Relaxed surfaces of As2Te2S (C2/m)

Miller indices refer to the conventional cell with roughly a = 14.4 Å, b = 3.9 Å, c = 9.8 Å, beta = 96.0°. A slab's termination, or an adsorbate's site, needn't be the most stable one. Unless it was free, the lattice is the bulk crystal's, which may come from another functional.

A (100) slab (8 As, 4 S and 8 Te atoms), relaxed in r2SCAN+rVV10:
20
Lattice="3.8825 0 0 0 9.7854 0 0 0 28.0708" pbc="T T F"
Te 0 6.453 7.141
As 1.941 5.08 8.342
S 1.941 9.57 9.055
As 0 8.049 9.913
Te 0 2.734 10.135
Te 1.941 6.127 10.789
As 1.941 0.876 11.055
S 0 9.121 11.928
As 0 3.877 12.551
Te 1.941 2.502 13.784
Te 1.941 7.283 14.286
As 0 5.908 15.52
S 0 0.665 16.143
As 1.941 8.909 17.015
Te 1.941 3.658 17.282
Te 0 7.051 17.936
As 0 1.736 18.158
S 1.941 0.215 19.016
As 1.941 4.706 19.729
Te 0 3.332 20.93

A (401) slab (16 As, 8 S and 16 Te atoms), relaxed in r2SCAN+rVV10:
40
Lattice="3.8825 0 0 -1.9412 21.6019 0 0 0 28.3786" pbc="T T F"
Te 0 3.918 7.145
S 1.941 7.476 7.957
Te 0 10.682 8.093
As 1.941 3.003 8.722
As 0 6.322 9.268
As 1.941 9.161 9.487
As 0 12.389 10.124
Te 1.941 16.026 10.383
Te 1.941 4.769 10.711
S 0 7.98 10.831
Te 0 1.309 11.145
S 0 19.751 11.084
Te 1.941 11.43 11.683
As 0 15.19 12.011
As 1.941 18.583 12.397
As 0 21.445 12.602
As 0 3.166 13.072
Te 1.941 6.979 13.693
Te 0 17.085 13.889
S 1.941 20.264 13.935
S 0 10.577 14.444
Te 1.941 13.757 14.489
Te 1.941 2.261 14.686
As 0 6.074 15.307
As 1.941 9.396 15.776
As 0 12.259 15.982
As 1.941 15.651 16.367
Te 0 19.411 16.695
Te 0 7.93 17.234
S 1.941 11.091 17.295
S 0 1.259 17.548
Te 1.941 4.471 17.667
Te 0 14.816 17.995
As 1.941 18.452 18.255
As 1.941 0.079 18.892
As 0 2.917 19.111
As 1.941 6.236 19.657
Te 1.941 20.159 20.285
S 1.941 1.763 20.422
Te 0 5.322 21.234

A (201) slab (12 As, 6 S and 12 Te atoms), relaxed in r2SCAN+rVV10:
30
Lattice="3.8825 0 0 -1.9412 12.7755 0 0 0 29.2672" pbc="T T F"
Te 0 0.201 7.169
S 0 9.834 7.845
Te 1.941 6.055 8.047
As 0 2.379 8.687
As 0 11.844 8.895
As 1.941 9.028 9.413
As 0 5.646 9.826
Te 1.941 1.855 10.441
S 1.941 11.027 10.496
Te 0 7.921 11.217
Te 1.941 4.832 12.581
S 0 1.704 13.319
Te 0 10.843 13.459
As 1.941 7.091 14.037
As 0 3.741 14.348
As 1.941 0.907 14.919
As 1.941 10.333 15.23
Te 0 6.58 15.808
S 1.941 2.944 15.949
Te 1.941 12.591 16.686
Te 0 9.502 18.05
Te 0 2.793 18.826
S 1.941 6.396 18.771
As 0 11.778 19.442
As 1.941 8.395 19.854
As 0 5.579 20.372
As 1.941 2.269 20.58
Te 1.941 11.368 21.22
S 0 7.589 21.423
Te 1.941 4.447 22.098

A (101) slab (12 As, 6 S and 12 Te atoms), relaxed in r2SCAN+rVV10 with the first 12 atoms held:
30
Lattice="3.8825 0 0 0 18.2555 0 0 0 27.3058" pbc="T T F"
As 1.941 7.39 11.696
As 1.941 10.865 11.796
Te 1.941 13.444 12.549
S 0 2.04 12.587
As 0 4.291 12.96
Te 0 7.422 13.535
Te 1.941 16.896 13.771
As 1.941 1.772 14.346
S 1.941 4.023 14.719
Te 0 10.874 14.757
As 0 13.453 15.509
As 0 16.927 15.61
Te 0 17.038 7.172
As 0 1.292 8.005
S 1.941 14.24 8.763
As 1.941 16.472 9.152
Te 1.941 1.308 9.833
Te 0 10.782 9.978
As 0 13.961 10.506
Te 1.941 4.842 10.938
S 0 16.201 10.921
Te 0 1.221 16.368
S 1.941 8.117 16.385
As 1.941 10.357 16.8
Te 1.941 13.536 17.328
Te 0 4.755 17.472
As 0 7.846 18.154
S 0 10.077 18.542
As 1.941 4.771 19.301
Te 1.941 7.28 20.134

A (40-1) slab (12 As, 6 S and 12 Te atoms), relaxed in r2SCAN+rVV10:
30
Lattice="3.8825 0 0 1.9412 20.0494 0 0 0 29.4827" pbc="T T F"
Te 3.882 8.303 7.113
As 1.941 6.621 7.786
S 1.941 10.534 9.912
As 3.882 8.799 10.257
Te 1.941 6.707 10.423
Te 3.882 17.514 10.625
As 1.941 15.83 11.344
Te 3.882 13.004 11.93
As 1.941 10.928 12.151
S 3.882 9.2 12.5
S 1.941 19.87 13.469
As 3.882 18.151 13.759
Te 1.941 16.059 13.987
Te 1.941 6.803 14.205
As 3.882 13.203 14.585
As 3.882 5.094 14.897
Te 1.941 11.495 15.277
Te 1.941 2.239 15.496
As 3.882 0.146 15.724
S 3.882 18.477 16.014
S 3.882 9.097 16.983
As 1.941 7.369 17.332
Te 3.882 5.293 17.552
As 1.941 2.467 18.138
Te 3.882 0.784 18.858
Te 1.941 11.591 19.06
As 3.882 9.498 19.226
S 1.941 7.763 19.571
As 1.941 11.676 21.696
Te 3.882 9.994 22.37

A (001) slab (8 As, 4 S and 8 Te atoms), relaxed in r2SCAN+rVV10:
20
Lattice="3.8825 0 0 -1.9412 7.162 0 0 0 31.9349" pbc="T T F"
As 1.949 6.309 7.258
Te 1.947 3.715 7.838
Te 1.948 0.105 8.814
As 0.005 4.272 9.834
S 0.005 2.181 10.737
S 1.945 5 11.483
As 1.946 2.908 12.374
Te 0.003 7.096 13.551
Te 0.003 3.529 14.36
As 0.002 0.939 15.091
As 1.94 5.094 16.844
Te 1.939 2.504 17.575
Te -0.003 6.099 18.384
As -0.004 3.125 19.56
S -0.004 1.033 20.452
S 1.936 3.852 21.198
As 1.936 1.761 22.101
Te -0.007 5.928 23.121
Te -0.005 2.318 24.097
As 1.934 6.886 24.677

A (102) slab (20 As, 10 S and 20 Te atoms), relaxed in r2SCAN+rVV10 with the first 30 atoms held:
50
Lattice="3.8825 0 0 0 31.3228 0 0 0 29.273" pbc="T T F"
As 0 4.457 11.435
Te 0 23.689 11.375
S 0 2.183 11.622
Te 0 11.28 11.575
As 0 13.964 11.677
S 1.941 4.625 13.206
As 1.941 24.167 13.151
Te 1.941 26.851 13.253
As 1.941 2.351 13.393
Te 1.941 14.442 13.453
Te 1.941 30.497 13.597
As 1.941 11.265 13.658
S 1.941 8.992 13.844
Te 1.941 18.088 13.798
As 1.941 20.772 13.9
S 0 11.434 15.429
As 0 30.975 15.373
Te 0 2.337 15.475
As 0 9.16 15.615
Te 0 21.251 15.676
Te 0 5.983 15.82
As 0 18.074 15.88
Te 0 24.897 16.02
S 0 15.8 16.067
As 0 27.581 16.122
As 1.941 6.461 17.596
Te 1.941 9.145 17.698
S 1.941 18.242 17.651
As 1.941 15.968 17.838
Te 1.941 28.059 17.898
Te 0 29.061 7.175
As 0 0.376 7.35
Te 1.941 0.852 9.114
As 1.941 28.996 9.233
Te 1.941 4.56 9.349
S 1.941 26.735 9.386
As 1.941 7.196 9.621
S 0 29.154 11.016
As 0 26.877 11.145
Te 0 7.61 11.401
Te 1.941 12.816 17.872
As 1.941 24.871 18.128
S 1.941 22.594 18.257
As 0 13.229 19.652
Te 0 15.865 19.924
S 0 25.012 19.887
As 0 22.752 20.04
Te 0 19.573 20.159
As 1.941 20.049 21.923
Te 1.941 22.687 22.098

A (20-1) slab (12 As, 6 S and 12 Te atoms), relaxed in r2SCAN+rVV10:
30
Lattice="3.8825 0 0 1.9412 11.4403 0 0 0 35.21" pbc="T T F"
Te 3.884 9.518 7.127
As 1.942 7.706 7.152
Te 1.942 6.839 9.64
As 3.884 8.854 10.237
S 1.942 10.609 10.514
S 3.885 8.454 12.477
As 1.942 10.213 12.749
Te 1.942 0.788 13.225
Te 1.942 5.648 13.219
As 3.883 3.81 13.263
As 1.942 0.148 15.819
Te 3.883 3.062 15.828
Te 1.942 9.749 15.921
As 1.942 5.086 16.346
S 3.882 6.841 16.612
S 1.942 4.709 18.598
As 3.882 6.464 18.864
Te 3.882 1.8 19.289
Te 1.941 8.487 19.382
As 3.882 11.402 19.391
As 1.941 7.739 21.947
Te 3.882 5.902 21.991
Te 3.882 10.762 21.985
As 3.882 1.336 22.461
S 1.939 3.096 22.733
S 3.882 0.941 24.696
As 1.94 2.695 24.973
Te 3.882 4.71 25.57
Te 1.94 2.031 28.083
As 3.881 3.843 28.058
